Relaxed point defects in SmCN2Cl (P21/m)

Each is one defect in a periodic cell, named by the atoms that it adds and removes. Nearby atoms may have rearranged, and its site needn't be the most stable one. Unless it was free, the lattice is the bulk crystal's, which may come from another functional.

Sm in place of one N atom (C16Cl16N31Sm17, charge -1, atomic moments summing to 0.5 μB), relaxed in r2SCAN:
80
Lattice="1.2053 -7.623 -7.3277 -1.2053 -7.623 7.3277 -9.4278 0 -7.38" pbc="T T T"
Sm -7.643 -6.707 -12.98
Cl -4.862 -6.725 -11.073
Cl -7.524 -8.617 -10.752
Cl -7.469 -4.84 -10.764
Sm -4.675 -8.652 -9.005
C -7.402 -2.712 -8.572
N -6.156 -10.58 -8.479
N -8.815 -6.915 -8.493
C -7.37 -10.606 -8.436
C -2.088 -6.689 -8.4
N -8.601 -10.62 -8.332
N -8.616 -2.758 -8.344
N -3.313 -6.72 -8.213
C -7.874 -6.259 -7.924
N -4.781 -4.946 -6.563
N -4.968 -8.53 -6.472
N 0.406 -8.539 -6.542
N -4.887 -12.438 -6.424
C -6.207 -8.651 -6.371
C -6.118 -12.467 -6.272
N -7.416 -8.618 -6.263
C -0.813 -8.607 -6.336
C -5.604 -3.822 -6.328
N -7.321 -12.484 -6.155
N -2.012 -8.655 -6.161
N -6.89 -3.826 -6.25
N -7.338 -0.849 -6.159
N -1.919 -4.719 -6.145
Sm -6.662 -6.054 -5.972
Sm -8.802 -2.83 -5.754
Sm -8.778 -10.564 -5.626
Sm -3.549 -10.475 -5.57
Sm -3.283 -6.617 -5.646
Sm -3.562 -2.934 -5.608
Cl -0.611 -10.63 -3.957
Cl -5.993 -10.413 -4.008
Cl -0.698 -6.694 -4.038
Cl -8.58 -5.054 -3.919
Cl -8.88 -8.447 -3.696
Cl -5.645 -6.802 -3.65
Cl -5.9 -2.876 -3.69
Cl -3.534 -12.399 -3.42
Cl -3.308 -4.794 -3.351
Cl -3.396 -0.979 -3.359
Cl -3.26 -8.652 -3.346
Sm -0.618 -8.693 -1.863
Sm -0.58 -12.453 -1.755
Sm -0.445 -4.804 -1.767
Sm -6.021 -12.363 -1.668
Sm -5.795 -8.6 -1.585
Sm -5.795 -4.773 -1.619
N -7.415 -10.309 -1.451
N -2.128 -10.68 -1.297
N -7.369 -6.657 -1.265
N -2.087 -14.29 -1.204
C -8.576 -6.679 -1.158
N -2.078 -2.844 -1.242
C -3.315 -10.627 -1.101
N -9.81 -6.7 -1.015
N -2.005 -6.744 -0.985
C -3.263 -2.837 -1.028
N -4.541 -10.56 -0.894
C -3.216 -6.702 -0.892
N -4.443 -6.667 -0.752
N -4.49 -2.832 -0.793
N -0.957 -9.081 0.685
N -0.89 -4.61 0.708
N -0.708 -12.421 0.821
C -2.155 -8.889 0.946
N -6.108 -8.454 0.912
C -2.108 -4.638 0.943
C -1.93 -12.376 1.02
C -7.34 -8.478 1.056
N -3.316 -8.647 1.171
Sm -0.202 -6.881 1.174
N -3.293 -4.707 1.175
Sm -4.698 -6.692 1.816
Cl -2.095 -6.636 3.329
Cl -1.815 -10.548 3.399
Sm -1.825 -8.585 5.51

C in place of one Cl atom (C17Cl15N32Sm16, charge +1), loosely relaxed in r2SCAN:
80
Lattice="1.2053 -7.623 -7.3277 -1.2053 -7.623 7.3277 -9.4278 0 -7.38" pbc="T T T"
Sm -7.723 -6.6 -12.949
C -5.903 -7.549 -11.562
Cl -7.491 -8.677 -10.754
Cl -7.535 -4.67 -10.706
Sm -4.761 -8.584 -9.236
N -6.199 -6.663 -8.664
N -6.173 -10.51 -8.543
C -7.399 -6.671 -8.48
C -7.376 -10.498 -8.399
C -2.1 -6.647 -8.44
C -7.376 -2.751 -8.351
N -8.622 -6.675 -8.27
N -3.334 -6.659 -8.299
N -8.607 -10.479 -8.234
N -8.604 -2.765 -8.17
N -4.889 -12.467 -6.504
N -4.912 -8.54 -6.538
N -4.91 -4.772 -6.527
N 0.421 -8.624 -6.448
C -6.139 -8.538 -6.362
C -6.14 -4.781 -6.355
C -6.116 -12.458 -6.289
C -0.813 -8.612 -6.292
N -2.02 -8.597 -6.169
N -7.343 -8.541 -6.214
N -7.345 -4.782 -6.225
N -2.028 -4.779 -6.175
N -7.315 -12.425 -6.117
Sm -3.579 -10.467 -5.698
Sm -8.818 -6.68 -5.674
Sm -3.501 -6.685 -5.667
Sm -8.768 -10.465 -5.627
Sm -8.827 -2.911 -5.647
Sm -3.471 -2.914 -5.614
N -7.104 -0.615 -5.572
Cl -6.068 -10.422 -3.992
Cl -5.996 -6.677 -3.993
Cl -6 -2.979 -4.01
Cl -0.649 -10.481 -3.913
Cl -0.675 -6.684 -3.918
Cl -3.687 -12.506 -3.53
Cl -8.777 -8.539 -3.462
Cl -3.571 -0.846 -3.526
Cl -3.412 -8.595 -3.441
Cl -8.733 -4.809 -3.44
Cl -3.397 -4.795 -3.429
Sm -5.888 -8.552 -1.833
Sm -5.914 -4.781 -1.769
Sm -0.574 -4.723 -1.751
Sm -0.549 -12.383 -1.702
Sm -5.982 -12.335 -1.723
Sm -0.634 -8.58 -1.705
N -2.096 -10.524 -1.255
N -2.095 -14.262 -1.222
N -7.377 -10.37 -1.163
N -7.387 -6.72 -1.206
N -2.044 -6.64 -1.191
N -2.089 -2.824 -1.248
C -3.298 -10.51 -1.098
C -8.589 -6.713 -1.05
C -3.252 -6.658 -1.087
C -3.295 -2.841 -1.109
N -4.526 -10.483 -0.906
N -9.821 -6.701 -0.876
N -4.482 -6.679 -0.921
N -4.524 -2.863 -0.936
N -0.773 -8.588 0.839
N -6.048 -8.549 0.844
N -0.769 -4.718 0.842
N -0.803 -12.274 0.856
C -2.029 -12.336 1.021
C -2 -8.618 1.008
C -1.997 -4.687 1.009
N -3.206 -8.636 1.133
N -3.201 -4.669 1.144
C -7.162 -8.43 1.288
Sm -4.501 -6.626 1.613
Cl -1.954 -6.641 3.341
Cl -1.92 -10.445 3.391
Sm -1.815 -8.548 5.594

C in place of one Cl atom (C17Cl15N32Sm16, charge +3), loosely relaxed in r2SCAN:
80
Lattice="1.2053 -7.623 -7.3277 -1.2053 -7.623 7.3277 -9.4278 0 -7.38" pbc="T T T"
Sm -7.913 -6.51 -13.148
C -5.782 -8.19 -11.266
Cl -7.545 -8.554 -10.939
Cl -7.495 -4.801 -10.789
Sm -4.573 -8.59 -8.953
N -6.163 -6.718 -8.716
N -6.176 -10.432 -8.607
C -7.382 -10.439 -8.454
C -7.368 -6.736 -8.524
C -2.054 -6.616 -8.382
C -7.369 -2.763 -8.36
N -8.611 -10.447 -8.279
N -8.59 -6.745 -8.321
N -3.285 -6.605 -8.208
N -8.602 -2.799 -8.203
N -4.906 -12.47 -6.481
N 0.428 -8.626 -6.495
N -4.886 -8.548 -6.467
N -4.92 -4.779 -6.51
C -6.154 -4.808 -6.367
C -6.137 -12.481 -6.3
C -6.12 -8.554 -6.324
C -0.81 -8.622 -6.325
N -7.362 -4.827 -6.269
N -7.345 -12.48 -6.16
N -7.323 -8.566 -6.209
N -2.014 -8.608 -6.188
N -2.047 -4.731 -6.162
Sm -8.798 -6.733 -5.667
Sm -8.914 -3.016 -5.741
Sm -8.748 -10.459 -5.636
Sm -3.57 -10.469 -5.62
Sm -3.485 -6.681 -5.602
Sm -3.492 -2.898 -5.621
N -6.978 -0.306 -5.259
Cl -6.081 -2.929 -4.103
Cl -6.057 -10.47 -3.996
Cl -0.715 -6.682 -3.974
Cl -6 -6.648 -4.002
Cl -0.624 -10.438 -3.923
Cl -3.668 -12.503 -3.495
Cl -8.764 -8.56 -3.456
Cl -8.751 -4.803 -3.471
Cl -3.626 -0.831 -3.524
Cl -3.415 -8.585 -3.412
Cl -3.462 -4.742 -3.447
Sm -5.906 -8.546 -1.91
Sm -0.57 -12.358 -1.788
Sm -5.948 -4.773 -1.754
Sm -0.543 -4.761 -1.79
Sm -5.962 -12.32 -1.675
Sm -0.737 -8.58 -1.652
N -2.133 -10.549 -1.267
N -2.054 -14.255 -1.197
N -7.404 -6.712 -1.236
N -2.07 -6.603 -1.201
N -2.068 -2.867 -1.248
C -3.33 -10.502 -1.09
N -7.367 -10.357 -1.144
C -8.603 -6.707 -1.084
C -3.28 -6.629 -1.1
C -3.267 -2.899 -1.08
N -4.554 -10.443 -0.879
N -9.838 -6.706 -0.908
N -4.508 -6.662 -0.928
N -4.495 -2.933 -0.881
N -0.833 -12.236 0.795
N -6.123 -8.396 0.805
N -0.761 -4.792 0.806
N -0.791 -8.608 0.853
C -2.06 -12.286 0.993
C -2.019 -8.637 1.027
C -1.982 -4.701 1
N -3.226 -8.649 1.146
N -3.175 -4.623 1.171
C -7.08 -8.118 1.434
Sm -4.4 -6.579 1.622
Cl -1.937 -6.65 3.322
Cl -1.879 -10.481 3.385
Sm -1.823 -8.578 5.555

C in place of one Cl atom (C17Cl15N32Sm16, charge -1), loosely relaxed in r2SCAN:
80
Lattice="1.2053 -7.623 -7.3277 -1.2053 -7.623 7.3277 -9.4278 0 -7.38" pbc="T T T"
Sm -7.437 -6.687 -12.904
C -5.195 -7.591 -11.977
Cl -7.658 -8.66 -10.676
Cl -7.444 -4.726 -10.718
Sm -4.802 -8.563 -9.399
N -6.204 -6.685 -8.707
N -6.194 -10.464 -8.599
C -7.401 -6.685 -8.492
C -2.126 -6.665 -8.45
C -7.393 -10.474 -8.423
C -7.4 -2.805 -8.351
N -8.617 -6.674 -8.261
N -3.361 -6.681 -8.33
N -8.621 -10.484 -8.228
N -8.629 -2.798 -8.18
N -4.898 -12.35 -6.535
N -4.912 -8.545 -6.474
N -4.928 -4.799 -6.547
N 0.428 -8.571 -6.433
C -6.158 -4.806 -6.363
C -6.121 -12.336 -6.324
C -0.8 -8.561 -6.272
C -6.139 -8.544 -6.327
N -7.32 -12.31 -6.16
N -7.35 -8.544 -6.2
N -7.358 -4.802 -6.211
N -2.034 -4.764 -6.176
N -2.01 -8.557 -6.149
N -7.272 -0.949 -5.853
Sm -3.516 -10.445 -5.669
Sm -8.845 -6.666 -5.664
Sm -3.499 -6.683 -5.658
Sm -3.574 -2.822 -5.701
Sm -8.808 -10.47 -5.644
Sm -8.79 -2.822 -5.612
Cl -6.029 -3.017 -4.014
Cl -0.754 -10.553 -3.917
Cl -6.029 -10.399 -3.937
Cl -5.987 -6.661 -3.942
Cl -0.628 -6.626 -3.912
Cl -3.719 -12.528 -3.525
Cl -3.495 -0.929 -3.486
Cl -3.394 -8.562 -3.411
Cl -8.758 -8.535 -3.423
Cl -8.765 -4.783 -3.441
Cl -3.407 -4.748 -3.446
Sm -5.898 -4.746 -1.765
Sm -5.992 -12.352 -1.748
Sm -0.558 -12.403 -1.66
Sm -0.642 -8.588 -1.749
Sm -0.589 -4.737 -1.716
Sm -5.928 -8.556 -1.636
N -2.119 -14.274 -1.217
N -2.099 -10.533 -1.233
N -7.405 -10.448 -1.168
N -7.384 -6.634 -1.181
N -2.059 -6.644 -1.204
N -2.09 -2.826 -1.217
C -3.3 -10.531 -1.088
C -3.263 -6.639 -1.074
C -3.3 -2.819 -1.097
C -8.586 -6.667 -1.039
N -4.529 -10.516 -0.91
N -9.816 -6.689 -0.869
N -4.492 -6.639 -0.909
N -4.53 -2.814 -0.946
N -6.06 -8.558 0.829
N -0.781 -8.576 0.835
N -0.8 -4.769 0.839
N -0.799 -12.337 0.872
C -2.029 -12.365 1.03
C -2.011 -8.591 1.009
C -2.032 -4.752 1.011
N -3.213 -8.603 1.141
N -3.236 -4.736 1.15
C -7.142 -8.226 1.526
Sm -4.755 -6.716 1.6
Cl -1.849 -10.467 3.419
Cl -1.924 -6.66 3.402
Sm -1.819 -8.547 5.634

C in place of one Cl atom (C17Cl15N32Sm16, charge +2, atomic moments summing to 0.6 μB), loosely relaxed in r2SCAN:
80
Lattice="1.2053 -7.623 -7.3277 -1.2053 -7.623 7.3277 -9.4278 0 -7.38" pbc="T T T"
Sm -7.824 -6.537 -13.048
C -5.843 -7.762 -11.437
Cl -7.495 -8.606 -10.852
Cl -7.516 -4.742 -10.742
Sm -4.686 -8.588 -9.104
N -6.192 -6.688 -8.653
N -6.178 -10.481 -8.57
C -7.395 -6.698 -8.477
C -7.382 -10.473 -8.423
C -2.078 -6.639 -8.416
C -7.373 -2.763 -8.361
N -8.612 -10.463 -8.253
N -8.62 -6.701 -8.281
N -3.311 -6.647 -8.257
N -8.603 -2.779 -8.182
N -4.903 -12.469 -6.498
N 0.433 -8.604 -6.464
N -4.9 -8.55 -6.522
N -4.912 -4.776 -6.52
C -6.129 -8.549 -6.351
C -6.144 -4.79 -6.357
C -6.129 -12.474 -6.292
C -0.804 -8.608 -6.3
N -7.332 -8.553 -6.21
N -2.009 -8.604 -6.172
N -7.35 -4.797 -6.238
N -2.037 -4.76 -6.172
N -7.332 -12.459 -6.124
Sm -3.578 -10.461 -5.67
Sm -8.809 -6.702 -5.669
Sm -8.851 -2.954 -5.683
Sm -8.756 -10.45 -5.637
Sm -3.499 -6.688 -5.64
Sm -3.489 -2.906 -5.613
N -7.067 -0.505 -5.485
Cl -6.057 -10.455 -3.997
Cl -5.984 -6.667 -3.991
Cl -6.01 -2.963 -4.024
Cl -0.62 -10.451 -3.913
Cl -0.688 -6.674 -3.945
Cl -3.682 -12.498 -3.517
Cl -8.774 -8.546 -3.45
Cl -8.745 -4.805 -3.456
Cl -3.602 -0.834 -3.528
Cl -3.413 -8.596 -3.429
Cl -3.413 -4.782 -3.431
Sm -5.898 -8.559 -1.872
Sm -5.936 -4.768 -1.773
Sm -0.569 -4.734 -1.758
Sm -0.557 -12.368 -1.744
Sm -5.975 -12.345 -1.696
Sm -0.685 -8.581 -1.666
N -2.113 -10.538 -1.26
N -2.075 -14.257 -1.215
N -7.374 -10.377 -1.168
N -7.396 -6.716 -1.223
N -2.057 -6.625 -1.187
N -2.079 -2.833 -1.246
C -3.314 -10.513 -1.097
C -8.595 -6.705 -1.062
C -3.266 -6.647 -1.093
C -3.282 -2.855 -1.096
N -4.54 -10.475 -0.9
N -9.828 -6.696 -0.878
N -4.496 -6.673 -0.931
N -4.511 -2.882 -0.912
N -0.815 -12.273 0.829
N -6.074 -8.506 0.812
N -0.766 -4.737 0.834
N -0.783 -8.6 0.851
C -2.044 -12.322 1.007
C -2.011 -8.632 1.02
C -1.992 -4.686 1.009
N -3.218 -8.648 1.14
N -3.192 -4.648 1.154
C -7.145 -8.325 1.306
Sm -4.455 -6.611 1.616
Cl -1.939 -6.641 3.328
Cl -1.891 -10.462 3.387
Sm -1.817 -8.557 5.583

C in place of one Cl atom (C17Cl15N32Sm16, charge -2, atomic moments summing to 0.6 μB), loosely relaxed in r2SCAN:
80
Lattice="1.2053 -7.623 -7.3277 -1.2053 -7.623 7.3277 -9.4278 0 -7.38" pbc="T T T"
Sm -7.376 -6.758 -12.955
C -4.837 -7.414 -11.831
Cl -7.433 -4.78 -10.777
Cl -7.609 -8.624 -10.72
Sm -4.755 -8.522 -9.454
N -6.201 -6.686 -8.69
N -6.193 -10.44 -8.616
C -7.399 -6.688 -8.488
C -2.116 -6.669 -8.454
C -7.391 -10.455 -8.442
C -7.425 -2.892 -8.419
N -8.618 -6.682 -8.269
N -3.351 -6.688 -8.335
N -8.656 -2.873 -8.274
N -8.621 -10.47 -8.246
N -4.919 -4.818 -6.561
N -4.9 -12.307 -6.517
N 0.425 -8.559 -6.476
N -4.912 -8.538 -6.449
C -6.147 -4.831 -6.379
C -6.124 -12.312 -6.325
C -0.801 -8.552 -6.299
C -6.14 -8.542 -6.313
N -7.327 -12.31 -6.186
N -7.353 -8.546 -6.195
N -2.008 -8.548 -6.162
N -7.348 -4.829 -6.227
N -2.03 -4.78 -6.175
N -7.324 -1.014 -6.104
Sm -8.818 -10.476 -5.654
Sm -8.857 -6.66 -5.664
Sm -8.698 -2.767 -5.687
Sm -3.616 -2.805 -5.685
Sm -3.505 -10.449 -5.639
Sm -3.501 -6.672 -5.644
Cl -6.022 -3.02 -4.012
Cl -0.737 -10.508 -3.915
Cl -6.015 -10.405 -3.931
Cl -5.993 -6.667 -3.909
Cl -0.644 -6.646 -3.91
Cl -3.605 -12.45 -3.468
Cl -8.765 -4.759 -3.458
Cl -3.397 -8.556 -3.412
Cl -8.748 -8.544 -3.41
Cl -3.388 -4.76 -3.422
Cl -3.38 -0.985 -3.42
Sm -5.958 -12.385 -1.818
Sm -0.638 -8.574 -1.754
Sm -0.585 -12.389 -1.692
Sm -0.622 -4.771 -1.726
Sm -5.893 -4.735 -1.749
Sm -6.034 -8.561 -1.48
N -2.111 -14.276 -1.223
N -7.427 -10.548 -1.213
N -2.115 -10.501 -1.217
N -2.099 -6.672 -1.191
N -7.407 -6.575 -1.164
N -2.086 -2.844 -1.204
C -3.317 -10.502 -1.069
C -8.613 -6.621 -1.062
C -3.295 -2.828 -1.082
C -3.301 -6.662 -1.037
N -4.546 -10.501 -0.895
N -9.843 -6.657 -0.923
N -4.528 -6.652 -0.86
N -4.525 -2.809 -0.935
N -0.799 -12.341 0.846
N -0.803 -8.575 0.844
N -0.816 -4.796 0.821
N -6.13 -8.575 0.95
C -2.028 -12.376 1.018
C -2.036 -8.585 1.023
C -2.044 -4.76 1.016
N -3.236 -8.593 1.164
N -3.245 -4.725 1.178
C -7.301 -8.227 1.657
Sm -4.86 -6.715 1.692
Cl -1.829 -10.498 3.404
Cl -1.908 -6.654 3.403
Sm -1.818 -8.555 5.602

C in place of one N atom (C17Cl16N31Sm16, charge -1), loosely relaxed in r2SCAN:
80
Lattice="1.2053 -7.623 -7.3277 -1.2053 -7.623 7.3277 -9.4278 0 -7.38" pbc="T T T"
Sm -7.632 -6.676 -12.989
Cl -7.533 -8.576 -10.798
Cl -7.533 -4.762 -10.796
Sm -4.731 -8.55 -9.066
N -6.195 -10.471 -8.554
N -6.129 -6.662 -8.561
C -7.399 -10.48 -8.409
C -7.358 -6.667 -8.411
C -2.062 -6.668 -8.38
C -7.398 -2.86 -8.408
N -8.627 -10.494 -8.234
C -8.638 -6.673 -8.225
N -3.29 -6.673 -8.2
N -8.626 -2.852 -8.233
N -4.919 -12.378 -6.499
N -4.896 -8.584 -6.48
N 0.402 -8.569 -6.478
N -4.894 -4.75 -6.481
C -6.149 -12.386 -6.328
C -6.127 -8.608 -6.301
C -0.827 -8.577 -6.302
C -6.126 -4.734 -6.304
N -7.353 -12.393 -6.19
N -2.03 -8.582 -6.155
N -2.03 -4.763 -6.155
N -7.351 -0.95 -6.192
N -7.326 -8.634 -6.142
N -7.324 -4.713 -6.146
Sm -8.8 -6.67 -5.749
Sm -8.834 -10.491 -5.65
Sm -3.506 -10.491 -5.629
Sm -3.513 -6.678 -5.623
Sm -8.84 -2.856 -5.643
Sm -3.512 -2.858 -5.622
Cl -5.985 -14.289 -3.992
Cl -5.991 -10.502 -3.958
Cl -5.999 -6.67 -3.973
Cl -0.707 -6.668 -3.974
Cl -5.989 -2.836 -3.961
Cl -0.687 -10.474 -3.942
Cl -3.421 -12.396 -3.406
Cl -8.75 -8.589 -3.44
Cl -3.445 -8.58 -3.417
Cl -8.75 -4.754 -3.438
Cl -3.444 -4.76 -3.416
Cl -3.416 -0.948 -3.411
Sm -5.926 -8.577 -1.767
Sm -5.931 -4.752 -1.76
Sm -5.926 -12.409 -1.747
Sm -0.592 -12.374 -1.742
Sm -0.561 -8.527 -1.713
Sm -0.558 -4.805 -1.704
N -2.065 -14.288 -1.203
N -7.399 -10.488 -1.226
N -2.086 -10.497 -1.197
N -7.403 -6.668 -1.234
N -2.119 -6.665 -1.213
N -2.085 -2.838 -1.199
C -3.289 -10.484 -1.053
C -8.607 -6.669 -1.091
C -3.319 -6.669 -1.066
C -3.287 -2.856 -1.055
N -4.52 -10.472 -0.875
N -9.836 -6.671 -0.916
N -4.549 -6.672 -0.887
N -4.518 -2.876 -0.878
N -0.804 -12.388 0.849
N -6.123 -8.576 0.827
N -0.817 -8.609 0.881
N -0.817 -4.723 0.879
C -2.033 -12.387 1.026
C -7.353 -8.575 0.998
C -2.045 -8.592 1.042
C -2.045 -4.75 1.041
N -3.251 -8.574 1.173
N -3.251 -4.775 1.174
Sm -4.722 -6.666 1.699
Cl -1.894 -10.487 3.387
Cl -1.875 -6.673 3.381
Sm -1.803 -8.581 5.595

One Cl vacancy (C32Cl31N64Sm32, charge +1), relaxed in r2SCAN:
159
Lattice="9.4278 -7.623 7.38 9.4278 7.623 7.38 -2.4107 0 14.6553" pbc="T T T"
Cl 0.735 -0.903 3.922
Sm 3.494 -1.01 5.736
Sm 3.494 2.916 5.735
N 2.06 0.953 6.043
N 7.331 -2.802 6.145
N 7.331 4.708 6.146
C 0.858 0.953 6.241
N 7.339 0.953 6.169
C 6.133 -2.827 6.311
C 6.137 0.953 6.325
C 6.133 4.733 6.311
N 4.905 -2.864 6.508
N 4.905 0.953 6.506
N 8.605 -4.717 8.205
N 3.3 -0.951 8.232
N 3.301 2.857 8.231
N 8.605 6.623 8.206
N 8.634 -0.967 8.253
N 8.633 2.873 8.254
C 7.376 -4.73 8.394
C 7.402 -0.969 8.423
C 2.068 -0.945 8.402
C 7.402 2.875 8.424
N 0.864 -0.942 8.531
N 6.176 -4.751 8.55
N 6.198 -0.967 8.563
N 6.198 2.873 8.564
Sm 9.885 -6.67 9.031
Sm 4.703 -2.863 9.106
Sm 10.065 -2.871 9.128
Sm 4.738 0.952 9.103
Sm 10.024 0.952 9.133
Sm 10.065 4.778 9.129
Cl 2.222 0.953 10.736
Cl 7.574 -2.879 10.779
Cl 12.804 -2.831 10.788
Cl 7.532 0.953 10.764
Cl 12.859 0.953 10.798
Cl 12.802 4.738 10.788
Cl 7.574 4.785 10.78
Cl 4.796 -4.763 11.298
Cl 10.163 -4.814 11.301
Cl 4.802 -0.96 11.292
Cl 10.109 -0.947 11.333
Cl 4.802 2.866 11.293
Cl 10.109 2.853 11.333
Sm 2.297 -0.948 12.936
Sm 2.298 2.855 12.937
Sm 7.627 -4.762 12.981
Sm 7.635 -0.957 12.971
Sm 12.939 -0.938 13.01
Sm 12.94 2.844 13.009
Sm 7.636 2.863 12.971
Sm 7.626 6.669 12.981
N 0.799 0.954 13.446
N 6.14 -2.859 13.499
N 6.167 0.953 13.505
N 11.458 0.953 13.545
N 6.14 4.766 13.499
N 11.453 -2.831 13.558
C -0.402 0.953 13.598
C 4.96 0.953 13.611
N 16.774 0.953 13.568
N 11.453 4.738 13.559
C 4.937 -2.854 13.65
C 10.248 -2.848 13.691
C 10.255 0.953 13.686
C 15.57 0.953 13.71
C 4.937 4.761 13.65
C 10.247 4.754 13.691
N 9.067 -6.67 13.84
N 3.707 -2.849 13.829
N 3.729 0.952 13.773
N 9.02 -2.864 13.859
N 14.333 -2.854 13.888
N 9.025 0.953 13.859
N 14.34 0.953 13.886
N 9.019 4.77 13.859
N 2.11 -0.885 15.518
N 2.111 2.792 15.518
N 7.411 -4.758 15.562
N 7.435 -0.959 15.563
N 12.731 -0.95 15.6
N 7.435 2.865 15.562
N 12.731 2.856 15.6
N 7.412 6.665 15.562
C 6.181 -4.747 15.742
C 6.207 -0.985 15.734
C 0.888 -0.851 15.74
C 6.207 2.89 15.733
C 11.496 -4.772 15.781
C 11.502 -0.952 15.777
C 16.804 -0.987 15.774
C 11.502 2.858 15.776
N 10.293 -4.775 15.911
N 4.978 -4.74 15.892
N 5.003 -1.004 15.873
N 10.298 -0.954 15.92
N 15.603 -0.967 15.931
N -0.31 -0.834 15.931
N 5.003 2.908 15.872
N 10.298 2.86 15.919
Sm 3.645 0.953 16.288
Sm 8.795 -6.669 16.439
Sm 3.459 -2.854 16.399
Sm 8.813 -2.858 16.449
Sm 8.827 0.953 16.445
Sm 8.814 4.762 16.449
Sm 14.131 -2.853 16.487
Sm 14.124 0.953 16.469
Cl 11.637 -2.859 18.129
Cl 6.289 -2.81 18.117
Cl 6.286 0.953 18.101
Cl 11.648 0.953 18.13
Cl 16.947 0.953 18.139
Cl 6.288 4.716 18.116
Cl 11.638 4.765 18.127
Cl 3.288 -0.787 18.526
Cl 3.289 2.692 18.527
Cl 8.874 -4.755 18.638
Cl 3.58 -4.747 18.63
Cl 8.874 6.661 18.637
Cl 8.899 -0.95 18.663
Cl 14.224 -0.954 18.679
Cl 8.9 2.856 18.664
Sm 6.391 -4.748 20.282
Sm 11.749 -0.953 20.342
Sm 6.47 -0.946 20.348
Sm 6.469 2.852 20.35
Sm 11.748 2.859 20.341
Sm 6.391 6.654 20.283
N 10.265 -2.876 20.885
N 10.267 0.954 20.869
N 15.585 0.954 20.896
N 10.265 4.782 20.884
C 9.061 -2.884 21.025
C 9.066 0.953 21.021
C 14.381 0.953 21.04
C 9.061 4.79 21.025
N 7.793 -6.67 21.151
N 7.831 -2.888 21.201
N 13.135 -2.867 21.21
N 7.837 0.952 21.204
N 13.151 0.953 21.214
N 7.83 4.793 21.2
N 11.53 -0.945 22.92
N 11.529 2.852 22.92
C 10.316 -4.866 23.12
C 15.609 -0.97 23.123
C 10.3 -0.944 23.093
C 10.299 2.85 23.094
N 9.096 -0.948 23.235
N 9.095 2.853 23.235
N 9.118 -4.884 23.31
N 14.407 -0.977 23.272
Sm 12.888 -2.863 23.781
Sm 12.947 0.953 23.803
Cl 15.728 0.953 25.462
Cl 13.008 -0.97 26.01
